Relaxed structures from a DFT study of S on W's site in free-standing monolayer WS2 (2H) under 2% biaxial compression

They can include metastable forms and reference structures, such as a clean host or a free molecule. Learned potentials proposed many of the starting structures, and made any amorphous part.

A slab (S73W35, charge +2), relaxed in r2SCAN+rVV10:
108
Lattice="18.6395 0 0 -9.3197 16.1423 0 0 0 19" pbc="T T F"
S 3.13 1.807 7.903
S 6.231 1.803 7.914
S 9.326 1.8 7.911
S 12.429 1.796 7.91
S 15.562 1.767 7.937
S -0.027 1.874 7.919
S -1.548 4.537 7.894
S 1.573 4.511 7.911
S 4.677 4.494 7.914
S 7.779 4.491 7.911
S 10.88 4.487 7.914
S 13.982 4.48 7.914
S -3.108 7.18 7.913
S 0.005 7.188 7.913
S 3.114 7.181 7.91
S 6.222 7.175 7.911
S 9.326 7.178 7.914
S 12.429 7.176 7.909
S -4.656 9.86 7.913
S -1.552 9.865 7.909
S 1.547 9.861 7.909
S 4.649 9.852 7.912
S 7.77 9.865 7.91
S 10.871 9.868 7.915
S -6.165 12.533 7.894
S 3.083 12.541 7.909
S 6.16 12.514 7.898
S -3.092 12.552 7.913
S -0.006 12.551 7.909
S 9.312 12.592 7.938
S -7.711 15.182 7.921
S -4.626 15.248 7.91
S -1.544 15.248 7.91
S 1.538 15.242 7.911
S 4.598 15.219 7.898
S 7.666 15.187 7.928
W 3.17 0.007 9.502
W 6.235 0.007 9.501
W 9.318 0.006 9.499
W 12.405 0.001 9.498
S 0.605 0.347 9.506
W 1.591 2.741 9.502
W 4.682 2.703 9.502
W 7.779 2.7 9.5
W 10.879 2.691 9.499
W 13.987 2.68 9.498
W -1.564 2.785 9.5
W -3.104 5.386 9.499
W 0.009 5.397 9.501
W 3.123 5.395 9.501
W 6.229 5.386 9.501
W 9.328 5.385 9.5
W 12.432 5.386 9.499
W -1.554 8.078 9.499
W 1.559 8.075 9.5
W 4.665 8.066 9.5
W 7.77 8.074 9.499
W 10.881 8.073 9.499
W 13.978 8.07 9.499
W 6.204 10.741 9.498
W -6.207 10.761 9.499
W -3.1 10.757 9.499
W -0.003 10.759 9.499
W 3.094 10.751 9.498
W 9.314 10.771 9.499
W -7.69 13.393 9.5
W 1.538 13.445 9.498
W 4.629 13.433 9.497
W 7.666 13.433 9.497
W -4.641 13.452 9.5
W -1.547 13.455 9.5
W 6.148 16.064 9.496
S 3.131 1.807 11.101
S 6.232 1.803 11.088
S 9.327 1.8 11.088
S 12.43 1.795 11.086
S 15.562 1.766 11.058
S -0.027 1.876 11.085
S -1.549 4.537 11.106
S 1.573 4.512 11.092
S 4.678 4.495 11.088
S 7.78 4.491 11.089
S 10.88 4.487 11.084
S 13.982 4.479 11.083
S -3.109 7.18 11.085
S 0.004 7.189 11.087
S 3.114 7.182 11.09
S 6.223 7.176 11.088
S 9.326 7.178 11.085
S 12.429 7.175 11.089
S -4.656 9.86 11.085
S -1.552 9.865 11.09
S 1.547 9.862 11.089
S 4.649 9.853 11.086
S 7.769 9.866 11.087
S 10.87 9.868 11.083
S -6.166 12.532 11.106
S 3.083 12.541 11.087
S 6.16 12.514 11.097
S -3.092 12.551 11.087
S -0.005 12.551 11.089
S 9.31 12.592 11.059
S -7.71 15.181 11.083
S -4.625 15.248 11.092
S -1.542 15.248 11.09
S 1.539 15.242 11.086
S 4.6 15.219 11.096
S 7.668 15.187 11.064

A slab (S73W35, charge +2, net moment 2 μB), relaxed in r2SCAN+rVV10:
108
Lattice="18.6395 0 0 -9.3197 16.1423 0 0 0 19" pbc="T T F"
S 6.17 12.509 7.829
S 4.599 15.231 7.829
S 7.664 15.185 7.823
S 6.214 1.799 7.917
S 9.316 1.801 7.894
S 12.418 1.81 7.882
S 15.547 1.82 7.902
S -1.547 4.522 7.923
S 1.558 4.487 7.932
S 4.665 4.481 7.917
S 7.772 4.487 7.901
S 10.878 4.493 7.901
S 13.984 4.498 7.911
S -3.108 7.179 7.92
S -0.001 7.174 7.92
S 3.106 7.168 7.903
S 6.218 7.166 7.894
S 9.331 7.173 7.901
S 12.432 7.177 7.91
S 4.65 9.844 7.874
S 7.777 9.849 7.882
S -4.656 9.861 7.92
S -1.56 9.86 7.908
S 1.54 9.853 7.89
S 10.888 9.86 7.91
S -6.177 12.541 7.923
S -0.016 12.549 7.89
S 3.078 12.538 7.861
S -3.107 12.554 7.92
S 9.35 12.552 7.901
S -4.654 15.247 7.932
S -1.559 15.248 7.902
S 1.531 15.246 7.874
S -0.047 1.809 8.023
S 3.106 1.793 7.952
S -7.776 15.197 8.023
W 4.638 13.439 9.434
W 7.708 13.408 9.411
W 6.146 16.111 9.412
W 6.23 0.005 9.506
W 9.32 0.004 9.478
W 12.41 0.001 9.451
W 4.681 2.702 9.519
W 7.776 2.697 9.491
W 10.873 2.694 9.479
W 13.974 2.689 9.481
W -1.584 2.765 9.53
W -3.109 5.393 9.51
W 0.01 5.393 9.522
W 3.119 5.392 9.506
W 6.224 5.385 9.491
W 9.323 5.382 9.488
W 12.428 5.385 9.496
W -1.553 8.077 9.504
W 1.559 8.075 9.492
W 4.664 8.068 9.478
W 7.769 8.068 9.479
W 10.878 8.07 9.495
W 13.978 8.07 9.506
W 6.206 10.746 9.451
W -6.204 10.753 9.51
W -3.101 10.758 9.504
W -0.001 10.76 9.484
W 3.1 10.754 9.461
W 9.316 10.756 9.48
W -7.717 13.387 9.529
W 1.544 13.449 9.461
W -4.644 13.453 9.521
W -1.547 13.454 9.491
W 1.585 2.749 9.557
W -6.145 16.14 9.556
S 0.641 0.369 9.722
S 7.791 15.26 10.815
S 15.52 1.756 11.049
S 6.18 12.547 11.031
S 3.101 12.552 11.039
S 9.281 12.561 11.049
S 4.636 15.219 11.031
S 3.149 1.818 11.143
S 6.242 1.802 11.092
S 9.33 1.794 11.07
S 12.42 1.782 11.057
S -1.559 4.536 11.124
S 1.58 4.536 11.123
S 4.682 4.504 11.092
S 7.777 4.49 11.079
S 10.873 4.481 11.074
S 13.971 4.475 11.082
S -3.109 7.185 11.094
S 0.009 7.198 11.092
S 3.12 7.194 11.08
S 6.219 7.182 11.07
S 9.317 7.175 11.074
S 12.423 7.172 11.089
S -4.651 9.857 11.094
S -1.542 9.871 11.087
S 1.561 9.875 11.067
S 4.658 9.87 11.051
S 7.753 9.864 11.057
S 10.862 9.861 11.082
S -6.171 12.524 11.124
S -3.081 12.55 11.092
S 0.013 12.556 11.067
S -4.601 15.242 11.122
S -1.529 15.247 11.08
S 1.557 15.24 11.05
S -0.023 1.909 11.177
S -7.677 15.167 11.176

A slab (S73W35), relaxed in r2SCAN+rVV10:
108
Lattice="18.6395 0 0 -9.3197 16.1423 0 0 0 19" pbc="T T F"
S 3.114 1.798 7.914
S 6.222 1.798 7.914
S 9.324 1.795 7.914
S 12.424 1.792 7.913
S 15.535 1.781 7.925
S -0.024 1.875 7.918
S -1.555 4.521 7.909
S 1.566 4.521 7.906
S 4.669 4.489 7.915
S 7.773 4.487 7.914
S 10.877 4.485 7.914
S 13.981 4.483 7.916
S -3.108 7.182 7.912
S 0.001 7.188 7.913
S 3.111 7.184 7.913
S 6.218 7.176 7.914
S 9.323 7.175 7.914
S 12.427 7.173 7.913
S -4.654 9.858 7.912
S -1.552 9.865 7.912
S 1.549 9.865 7.911
S 4.651 9.859 7.91
S 7.764 9.862 7.913
S 10.874 9.864 7.916
S -6.183 12.534 7.908
S -3.094 12.549 7.913
S 3.091 12.546 7.91
S 6.184 12.53 7.912
S -0.002 12.551 7.911
S 9.311 12.559 7.924
S -7.71 15.184 7.92
S -4.622 15.237 7.905
S -1.543 15.244 7.912
S 1.545 15.24 7.911
S 4.625 15.231 7.912
S 7.724 15.22 7.952
W 6.231 0.001 9.5
W 9.322 -0.001 9.499
S 0.637 0.366 9.503
W 4.673 2.698 9.5
W 7.773 2.694 9.499
W 10.876 2.692 9.499
W 13.98 2.683 9.499
W 17.049 2.744 9.5
W 1.563 2.763 9.5
W -3.108 5.397 9.5
W 0.008 5.401 9.5
W 3.117 5.396 9.5
W 6.22 5.384 9.5
W 9.325 5.382 9.499
W 12.429 5.381 9.499
W -4.659 8.071 9.499
W -1.555 8.077 9.5
W 1.555 8.078 9.5
W 4.661 8.072 9.499
W 7.77 8.071 9.499
W 10.876 8.071 9.499
W 6.199 10.745 9.498
W -6.2 10.751 9.499
W -3.103 10.757 9.499
W -0.002 10.76 9.499
W 3.099 10.756 9.499
W 9.314 10.762 9.499
W -4.639 13.449 9.5
W -1.547 13.45 9.499
W 1.545 13.447 9.499
W 4.635 13.437 9.498
W 10.899 13.391 9.5
W 7.726 13.453 9.497
W -6.146 16.114 9.5
W 3.086 16.138 9.499
W 6.196 16.103 9.498
S 7.728 15.221 11.04
S 3.115 1.798 11.086
S 6.222 1.798 11.085
S 9.324 1.795 11.084
S 12.424 1.791 11.085
S 15.535 1.78 11.074
S -0.023 1.875 11.084
S -1.556 4.521 11.092
S 1.566 4.522 11.095
S 4.669 4.489 11.085
S 7.773 4.487 11.085
S 10.877 4.485 11.084
S 13.981 4.483 11.083
S -3.109 7.183 11.087
S 0.001 7.189 11.087
S 3.111 7.184 11.087
S 6.218 7.176 11.084
S 9.323 7.175 11.084
S 12.427 7.174 11.085
S -4.654 9.858 11.087
S -1.552 9.866 11.087
S 1.549 9.866 11.087
S 4.651 9.859 11.087
S 7.764 9.862 11.084
S 10.874 9.864 11.082
S -6.183 12.534 11.091
S -3.094 12.549 11.086
S 3.092 12.546 11.087
S 6.185 12.531 11.084
S -0.001 12.551 11.087
S 9.309 12.559 11.074
S -7.709 15.184 11.082
S -4.621 15.237 11.095
S -1.543 15.244 11.086
S 1.545 15.24 11.087
S 4.626 15.231 11.085

A slab (S73W35, net moment 2 μB), relaxed in r2SCAN+rVV10:
108
Lattice="18.6395 0 0 -9.3197 16.1423 0 0 0 19" pbc="T T F"
S 3.116 1.798 7.909
S 6.223 1.798 7.914
S 9.325 1.796 7.913
S 12.429 1.792 7.913
S 15.546 1.771 7.933
S -0.021 1.853 7.902
S -1.55 4.518 7.896
S 1.564 4.508 7.911
S 4.67 4.489 7.914
S 7.775 4.488 7.913
S 10.879 4.486 7.915
S 13.985 4.481 7.916
S -3.107 7.179 7.915
S 0.002 7.184 7.914
S 3.11 7.18 7.912
S 6.219 7.176 7.914
S 9.325 7.177 7.915
S 12.429 7.175 7.913
S -4.656 9.861 7.914
S -1.554 9.864 7.912
S 1.548 9.863 7.912
S 4.652 9.858 7.912
S 7.767 9.866 7.913
S 10.874 9.869 7.915
S -6.181 12.54 7.894
S 3.089 12.544 7.91
S 6.181 12.532 7.91
S -3.097 12.551 7.913
S -0.004 12.551 7.912
S 9.307 12.576 7.933
S -7.727 15.197 7.904
S -4.634 15.242 7.911
S -1.546 15.245 7.912
S 1.544 15.241 7.912
S 4.625 15.228 7.911
S 7.688 15.199 7.904
W 6.229 0.002 9.499
W 9.32 0.001 9.499
S 0.587 0.337 9.508
W 1.57 2.739 9.5
W 4.672 2.697 9.499
W 7.774 2.695 9.499
W 10.878 2.691 9.499
W 13.982 2.685 9.499
W -1.571 2.762 9.5
W -3.101 5.388 9.5
W 0.005 5.394 9.5
W 3.117 5.392 9.5
W 6.222 5.384 9.499
W 9.326 5.384 9.499
W 12.432 5.382 9.499
W -4.659 8.071 9.5
W -1.554 8.075 9.5
W 1.555 8.075 9.5
W 4.661 8.069 9.499
W 7.77 8.073 9.499
W 10.878 8.074 9.499
W 6.201 10.747 9.498
W -6.204 10.762 9.5
W -3.103 10.758 9.5
W -0.003 10.759 9.499
W 3.097 10.755 9.499
W 9.316 10.765 9.499
W -7.713 13.398 9.5
W -4.646 13.449 9.5
W 1.543 13.446 9.499
W 4.634 13.436 9.499
W 7.709 13.45 9.499
W -1.549 13.451 9.499
W -6.162 16.132 9.5
W 3.089 16.138 9.499
W 6.183 16.092 9.498
S 3.117 1.799 11.091
S 6.224 1.799 11.084
S 9.325 1.796 11.084
S 12.428 1.792 11.085
S 15.545 1.77 11.065
S -0.02 1.853 11.1
S -1.549 4.518 11.105
S 1.565 4.508 11.089
S 4.67 4.489 11.085
S 7.775 4.488 11.085
S 10.879 4.486 11.083
S 13.984 4.481 11.084
S -3.107 7.179 11.085
S 0.003 7.185 11.086
S 3.111 7.18 11.087
S 6.219 7.176 11.084
S 9.325 7.177 11.083
S 12.429 7.175 11.085
S -4.656 9.861 11.085
S -1.553 9.864 11.087
S 1.549 9.863 11.086
S 4.652 9.858 11.086
S 7.767 9.866 11.085
S 10.873 9.869 11.083
S -6.181 12.54 11.106
S 3.089 12.544 11.087
S 6.181 12.532 11.087
S -3.096 12.551 11.086
S -0.003 12.551 11.086
S 9.306 12.575 11.065
S -7.727 15.197 11.098
S -4.633 15.242 11.089
S -1.545 15.245 11.086
S 1.544 15.241 11.086
S 4.625 15.228 11.087
S 7.688 15.199 11.094

A slab (S73W35, charge +1, net moment 1 μB), relaxed in r2SCAN+rVV10:
108
Lattice="18.6395 0 0 -9.3197 16.1423 0 0 0 19" pbc="T T F"
S 3.123 1.803 7.908
S 6.227 1.801 7.914
S 9.325 1.798 7.912
S 12.427 1.794 7.91
S 15.55 1.777 7.933
S -0.024 1.872 7.92
S -1.552 4.529 7.902
S 1.569 4.514 7.91
S 4.673 4.492 7.915
S 7.776 4.489 7.912
S 10.878 4.486 7.913
S 13.982 4.482 7.915
S -3.108 7.181 7.913
S 0.003 7.187 7.913
S 3.112 7.181 7.912
S 6.22 7.176 7.912
S 9.325 7.176 7.913
S 12.428 7.174 7.911
S -4.655 9.859 7.912
S -1.553 9.864 7.91
S 1.548 9.862 7.91
S 4.65 9.854 7.91
S 7.767 9.863 7.91
S 10.873 9.866 7.914
S -6.174 12.534 7.9
S 3.086 12.542 7.908
S 6.172 12.522 7.903
S -3.094 12.551 7.912
S -0.004 12.551 7.91
S 9.314 12.574 7.93
S -7.712 15.185 7.921
S -4.626 15.244 7.909
S -1.544 15.246 7.91
S 1.54 15.241 7.91
S 4.61 15.225 7.903
S 7.692 15.202 7.935
W 6.233 0.004 9.5
W 9.319 0.002 9.498
S 0.614 0.352 9.509
W 1.581 2.749 9.503
W 4.678 2.7 9.501
W 7.777 2.697 9.499
W 10.878 2.692 9.498
W 13.982 2.682 9.498
W -1.574 2.767 9.501
W -3.107 5.392 9.5
W 0.008 5.398 9.501
W 3.121 5.395 9.501
W 6.225 5.386 9.5
W 9.326 5.384 9.499
W 12.43 5.383 9.499
W -4.661 8.07 9.499
W -1.554 8.077 9.5
W 1.557 8.076 9.5
W 4.663 8.069 9.499
W 7.771 8.073 9.498
W 10.878 8.072 9.498
W 6.201 10.742 9.497
W -6.203 10.755 9.499
W -3.102 10.757 9.499
W -0.003 10.759 9.498
W 3.097 10.754 9.498
W 9.315 10.765 9.497
W -7.712 13.393 9.499
W 1.542 13.446 9.497
W 4.631 13.434 9.496
W 7.695 13.444 9.495
W -4.641 13.45 9.5
W -1.547 13.452 9.499
W -6.148 16.136 9.502
W 3.084 16.14 9.497
W 6.171 16.081 9.495
S 3.125 1.804 11.096
S 6.229 1.801 11.087
S 9.327 1.797 11.085
S 12.427 1.792 11.085
S 15.548 1.774 11.063
S -0.024 1.874 11.087
S -1.553 4.529 11.1
S 1.57 4.516 11.094
S 4.675 4.493 11.087
S 7.777 4.489 11.086
S 10.878 4.486 11.084
S 13.981 4.481 11.083
S -3.109 7.182 11.086
S 0.003 7.188 11.087
S 3.113 7.183 11.089
S 6.221 7.177 11.085
S 9.325 7.177 11.084
S 12.428 7.174 11.086
S -4.655 9.859 11.085
S -1.552 9.865 11.088
S 1.549 9.864 11.087
S 4.651 9.856 11.085
S 7.766 9.864 11.084
S 10.872 9.866 11.082
S -6.174 12.533 11.099
S 3.087 12.543 11.086
S 6.172 12.523 11.088
S -3.093 12.551 11.086
S -0.003 12.551 11.086
S 9.311 12.574 11.064
S -7.71 15.184 11.084
S -4.624 15.243 11.093
S -1.543 15.246 11.087
S 1.541 15.241 11.085
S 4.612 15.225 11.089
S 7.696 15.203 11.052

A slab (S73W35, charge +1, net moment 1 μB), relaxed in HSE06:
108
Lattice="18.5744 0 0 -9.2872 16.0859 0 0 0 19" pbc="T T F"
S 3.113 1.797 7.908
S 6.205 1.794 7.917
S 9.293 1.791 7.917
S 12.382 1.786 7.917
S 15.495 1.77 7.939
S -0.023 1.859 7.929
S -1.547 4.513 7.906
S 1.563 4.498 7.912
S 4.657 4.476 7.917
S 7.749 4.473 7.916
S 10.84 4.47 7.918
S 13.932 4.465 7.92
S 12.384 7.149 7.917
S -3.099 7.156 7.918
S 0.003 7.162 7.917
S 3.1 7.156 7.915
S 6.198 7.151 7.917
S 9.292 7.151 7.918
S -4.639 9.824 7.918
S -1.548 9.83 7.916
S 1.542 9.828 7.916
S 4.633 9.82 7.916
S 7.738 9.828 7.916
S 10.834 9.831 7.92
S -6.153 12.489 7.906
S -3.084 12.507 7.918
S -0.004 12.507 7.916
S 3.075 12.498 7.914
S 6.149 12.477 7.91
S 9.281 12.531 7.938
S -7.69 15.137 7.931
S 7.663 15.148 7.945
S -4.61 15.19 7.912
S -1.539 15.192 7.915
S 1.534 15.187 7.916
S 4.593 15.171 7.91
W 6.21 0.004 9.499
W 9.286 0.002 9.499
S 0.61 0.349 9.504
W 1.577 2.736 9.499
W 4.661 2.69 9.499
W 7.749 2.687 9.499
W 10.839 2.682 9.499
W 13.932 2.673 9.499
W -1.565 2.757 9.499
W -3.097 5.374 9.5
W 0.008 5.378 9.5
W 3.109 5.375 9.499
W 6.202 5.366 9.499
W 9.293 5.364 9.499
W 12.386 5.364 9.499
W -4.645 8.042 9.5
W -1.549 8.048 9.5
W 1.551 8.047 9.499
W 4.645 8.04 9.499
W 7.743 8.044 9.499
W 10.839 8.044 9.5
W -6.182 10.717 9.5
W -3.092 10.72 9.5
W -0.004 10.721 9.5
W 3.085 10.715 9.499
W 6.178 10.704 9.499
W 9.281 10.726 9.499
W -7.684 13.349 9.499
W -4.626 13.403 9.5
W -1.543 13.405 9.5
W 1.536 13.399 9.499
W 4.613 13.386 9.499
W 7.666 13.395 9.498
W 6.147 16.024 9.498
W -6.129 16.083 9.5
W 3.073 16.084 9.499
S 7.666 15.149 11.05
S 3.114 1.798 11.09
S 6.206 1.794 11.08
S 9.293 1.791 11.081
S 12.382 1.786 11.082
S 15.495 1.77 11.059
S -0.022 1.859 11.072
S -1.547 4.513 11.094
S 1.563 4.498 11.086
S 4.657 4.476 11.08
S 7.748 4.473 11.081
S 10.84 4.47 11.08
S 13.932 4.465 11.079
S 12.384 7.149 11.082
S -3.098 7.156 11.082
S 0.003 7.162 11.082
S 3.101 7.156 11.083
S 6.198 7.151 11.081
S 9.292 7.151 11.08
S -4.639 9.824 11.082
S -1.548 9.83 11.084
S 1.542 9.828 11.083
S 4.633 9.82 11.082
S 7.738 9.828 11.082
S 10.833 9.831 11.079
S -6.153 12.49 11.094
S -3.083 12.507 11.082
S -0.004 12.507 11.083
S 3.075 12.498 11.084
S 6.149 12.478 11.087
S 9.28 12.531 11.06
S -7.69 15.138 11.07
S -4.61 15.19 11.087
S -1.539 15.192 11.083
S 1.535 15.187 11.082
S 4.594 15.171 11.087

A slab (S73W35, net moment 2 μB), relaxed in HSE06:
108
Lattice="18.5744 0 0 -9.2872 16.0859 0 0 0 19" pbc="T T F"
S -0.018 1.838 7.912
S 3.105 1.792 7.912
S 6.201 1.792 7.919
S 9.292 1.79 7.919
S 12.384 1.786 7.918
S 15.491 1.764 7.939
S -1.544 4.501 7.9
S 1.559 4.491 7.916
S 4.653 4.473 7.919
S 7.747 4.472 7.918
S 10.84 4.47 7.92
S 13.935 4.465 7.921
S 12.385 7.15 7.919
S -3.097 7.153 7.919
S 0.002 7.159 7.918
S 3.099 7.155 7.917
S 6.196 7.151 7.919
S 9.292 7.152 7.92
S -4.64 9.826 7.92
S -1.549 9.83 7.917
S 1.542 9.828 7.917
S 4.635 9.823 7.917
S 7.739 9.831 7.918
S 10.835 9.834 7.921
S -6.161 12.497 7.9
S -3.086 12.507 7.918
S -0.004 12.507 7.917
S 3.077 12.5 7.915
S 6.158 12.488 7.916
S 9.273 12.532 7.939
S 7.66 15.146 7.911
S -7.705 15.15 7.913
S -4.619 15.19 7.915
S -1.541 15.191 7.917
S 1.538 15.188 7.917
S 4.608 15.174 7.916
W 6.206 0.002 9.499
W 9.286 0.001 9.499
S 0.584 0.336 9.506
W 1.566 2.726 9.499
W 4.655 2.687 9.499
W 7.746 2.685 9.499
W 10.839 2.682 9.499
W 13.932 2.675 9.5
W -1.563 2.751 9.499
W -3.091 5.369 9.5
W 0.005 5.374 9.5
W 3.105 5.373 9.499
W 6.199 5.365 9.499
W 9.293 5.364 9.499
W 12.388 5.363 9.5
W -4.643 8.043 9.5
W -1.549 8.047 9.5
W 1.549 8.046 9.5
W 4.644 8.041 9.499
W 7.742 8.045 9.499
W 10.839 8.046 9.5
W -6.183 10.724 9.5
W -3.093 10.721 9.5
W -0.004 10.721 9.5
W 3.086 10.717 9.5
W 6.179 10.709 9.499
W 9.283 10.726 9.5
W -7.686 13.355 9.499
W -4.63 13.403 9.5
W -1.544 13.404 9.5
W 1.537 13.399 9.5
W 4.616 13.389 9.5
W 7.68 13.4 9.5
W 6.159 16.036 9.499
W -6.143 16.078 9.499
W 3.077 16.082 9.5
S -0.018 1.838 11.088
S 3.106 1.793 11.087
S 6.201 1.792 11.08
S 9.292 1.79 11.08
S 12.384 1.786 11.081
S 15.491 1.764 11.06
S -1.544 4.501 11.1
S 1.559 4.491 11.084
S 4.653 4.473 11.08
S 7.747 4.472 11.08
S 10.84 4.47 11.079
S 13.935 4.465 11.079
S 12.385 7.15 11.081
S -3.097 7.153 11.081
S 0.002 7.159 11.081
S 3.099 7.155 11.082
S 6.196 7.151 11.08
S 9.291 7.152 11.079
S -4.64 9.827 11.081
S -1.548 9.83 11.083
S 1.542 9.828 11.082
S 4.635 9.823 11.082
S 7.739 9.831 11.081
S 10.835 9.834 11.079
S -6.161 12.498 11.1
S -3.086 12.508 11.082
S -0.004 12.507 11.082
S 3.077 12.5 11.084
S 6.158 12.488 11.083
S 9.273 12.532 11.06
S 7.66 15.145 11.089
S -7.705 15.151 11.087
S -4.618 15.19 11.084
S -1.541 15.192 11.082
S 1.538 15.188 11.082
S 4.608 15.174 11.083

A slab (S73W35), relaxed in HSE06:
108
Lattice="18.5744 0 0 -9.2872 16.0859 0 0 0 19" pbc="T T F"
S 3.102 1.79 7.917
S 6.199 1.791 7.919
S 9.29 1.788 7.919
S 12.378 1.784 7.919
S 15.478 1.774 7.93
S -0.024 1.86 7.932
S -1.552 4.503 7.914
S 1.558 4.504 7.91
S 4.651 4.472 7.919
S 7.744 4.47 7.919
S 10.836 4.468 7.919
S 13.929 4.467 7.921
S 9.288 7.149 7.919
S 12.381 7.148 7.919
S -3.1 7.156 7.916
S -0.001 7.162 7.917
S 3.098 7.158 7.917
S 6.194 7.15 7.919
S -4.639 9.823 7.916
S -1.548 9.83 7.917
S 1.543 9.83 7.916
S 4.634 9.824 7.916
S 7.735 9.826 7.92
S 10.834 9.828 7.921
S -6.164 12.489 7.914
S -3.085 12.504 7.917
S -0.002 12.506 7.916
S 3.08 12.502 7.916
S 6.162 12.487 7.919
S 9.276 12.515 7.93
S -7.69 15.135 7.933
S -4.608 15.183 7.91
S -1.539 15.189 7.917
S 1.538 15.186 7.916
S 4.608 15.178 7.919
S 7.7 15.169 7.97
W 6.208 0 9.5
S 0.631 0.363 9.499
W 1.558 2.749 9.5
W 4.655 2.687 9.5
W 7.744 2.683 9.5
W 10.835 2.682 9.5
W 13.928 2.674 9.5
W 16.988 2.731 9.501
W -3.1 5.378 9.5
W 0.007 5.38 9.5
W 3.104 5.376 9.5
W 6.196 5.364 9.5
W 9.29 5.363 9.5
W 12.382 5.362 9.5
W -4.644 8.042 9.499
W -1.551 8.047 9.499
W 1.548 8.049 9.499
W 4.643 8.043 9.5
W 7.741 8.041 9.5
W 10.835 8.041 9.5
W -6.18 10.712 9.5
W -3.093 10.718 9.499
W -0.003 10.722 9.499
W 3.086 10.718 9.5
W 6.176 10.707 9.5
W 9.28 10.724 9.5
W 10.858 13.345 9.501
W -4.624 13.401 9.5
W -1.543 13.401 9.499
W 1.538 13.399 9.5
W 4.618 13.389 9.501
W 7.699 13.404 9.501
W 6.171 16.049 9.501
W -6.127 16.059 9.501
W 0 16.084 9.5
W 3.073 16.08 9.5
S 7.7 15.169 11.033
S 3.103 1.791 11.083
S 6.199 1.791 11.08
S 9.289 1.788 11.08
S 12.378 1.785 11.081
S 15.478 1.775 11.072
S -0.024 1.862 11.07
S -1.552 4.505 11.086
S 1.558 4.504 11.09
S 4.651 4.472 11.08
S 7.744 4.47 11.08
S 10.836 4.469 11.08
S 13.929 4.468 11.078
S 6.193 7.15 11.08
S 9.288 7.149 11.08
S 12.382 7.148 11.08
S -3.1 7.157 11.082
S -0.001 7.162 11.082
S 3.098 7.158 11.082
S -4.639 9.822 11.083
S -1.548 9.83 11.082
S 1.542 9.83 11.083
S 4.633 9.824 11.084
S 7.734 9.826 11.081
S 10.834 9.828 11.078
S -6.163 12.489 11.086
S -3.085 12.504 11.082
S -0.003 12.506 11.083
S 3.08 12.501 11.084
S 6.161 12.486 11.083
S 9.276 12.514 11.072
S -7.688 15.135 11.068
S -4.607 15.182 11.09
S -1.539 15.189 11.082
S 1.537 15.186 11.083
S 4.607 15.178 11.083

A slab (S73W35, charge +2), relaxed in HSE06:
108
Lattice="18.5744 0 0 -9.2872 16.0859 0 0 0 19" pbc="T T F"
S 3.12 1.801 7.905
S 6.209 1.796 7.916
S 9.294 1.793 7.914
S 12.386 1.788 7.913
S 15.511 1.761 7.944
S -0.026 1.86 7.933
S -1.543 4.522 7.898
S 1.567 4.493 7.915
S 4.661 4.478 7.916
S 7.752 4.475 7.914
S 10.842 4.471 7.917
S 13.934 4.463 7.919
S 12.386 7.15 7.914
S -3.098 7.155 7.919
S 0.004 7.162 7.917
S 3.102 7.154 7.913
S 6.2 7.15 7.914
S 9.294 7.152 7.917
S -4.64 9.824 7.918
S -1.548 9.829 7.913
S 1.54 9.825 7.913
S 4.632 9.816 7.914
S 7.742 9.83 7.913
S 10.833 9.834 7.919
S -6.142 12.487 7.897
S -3.082 12.507 7.917
S -0.007 12.506 7.913
S 3.069 12.494 7.911
S 6.135 12.468 7.899
S 9.281 12.551 7.944
S -7.689 15.132 7.933
S 7.632 15.129 7.93
S -4.611 15.195 7.914
S -1.539 15.194 7.912
S 1.531 15.188 7.914
S 4.578 15.163 7.899
W 3.159 0.01 9.501
W 6.213 0.006 9.499
W 9.285 0.005 9.497
W 12.361 0 9.496
S 0.602 0.343 9.516
W 1.588 2.728 9.502
W 4.666 2.693 9.5
W 7.753 2.69 9.498
W 10.841 2.681 9.497
W 13.936 2.67 9.498
W -1.552 2.78 9.499
W -3.094 5.367 9.5
W 0.009 5.377 9.501
W 3.112 5.376 9.499
W 6.207 5.367 9.498
W 9.295 5.366 9.498
W 12.389 5.365 9.499
W -1.549 8.049 9.5
W 1.553 8.045 9.499
W 4.647 8.036 9.497
W 7.743 8.046 9.497
W 10.842 8.045 9.498
W 13.928 8.041 9.5
W -6.185 10.722 9.5
W -3.09 10.719 9.499
W -0.004 10.721 9.498
W 3.082 10.712 9.497
W 6.181 10.703 9.496
W 9.281 10.732 9.497
W -7.656 13.349 9.498
W -4.625 13.404 9.5
W -1.542 13.407 9.498
W 1.531 13.398 9.497
W 4.609 13.383 9.495
W 7.631 13.382 9.495
W 6.118 16.002 9.494
S 15.51 1.757 11.049
S 9.278 12.551 11.05
S 3.123 1.802 11.097
S 6.211 1.796 11.081
S 9.294 1.793 11.081
S 12.385 1.787 11.081
S -0.024 1.862 11.076
S -1.544 4.521 11.103
S 1.568 4.496 11.086
S 4.662 4.479 11.081
S 7.752 4.475 11.082
S 10.841 4.47 11.079
S 13.933 4.461 11.079
S 12.385 7.149 11.084
S -3.099 7.155 11.081
S 0.005 7.163 11.083
S 3.103 7.156 11.084
S 6.201 7.151 11.081
S 9.293 7.152 11.079
S -4.64 9.824 11.081
S -1.547 9.83 11.085
S 1.542 9.827 11.083
S 4.633 9.817 11.079
S 7.741 9.831 11.081
S 10.831 9.834 11.078
S -6.143 12.488 11.103
S -3.081 12.508 11.082
S -0.006 12.506 11.083
S 3.07 12.495 11.081
S 6.135 12.469 11.091
S -7.686 15.133 11.074
S 7.635 15.13 11.057
S -4.608 15.195 11.086
S -1.538 15.194 11.084
S 1.532 15.188 11.079
S 4.58 15.162 11.091
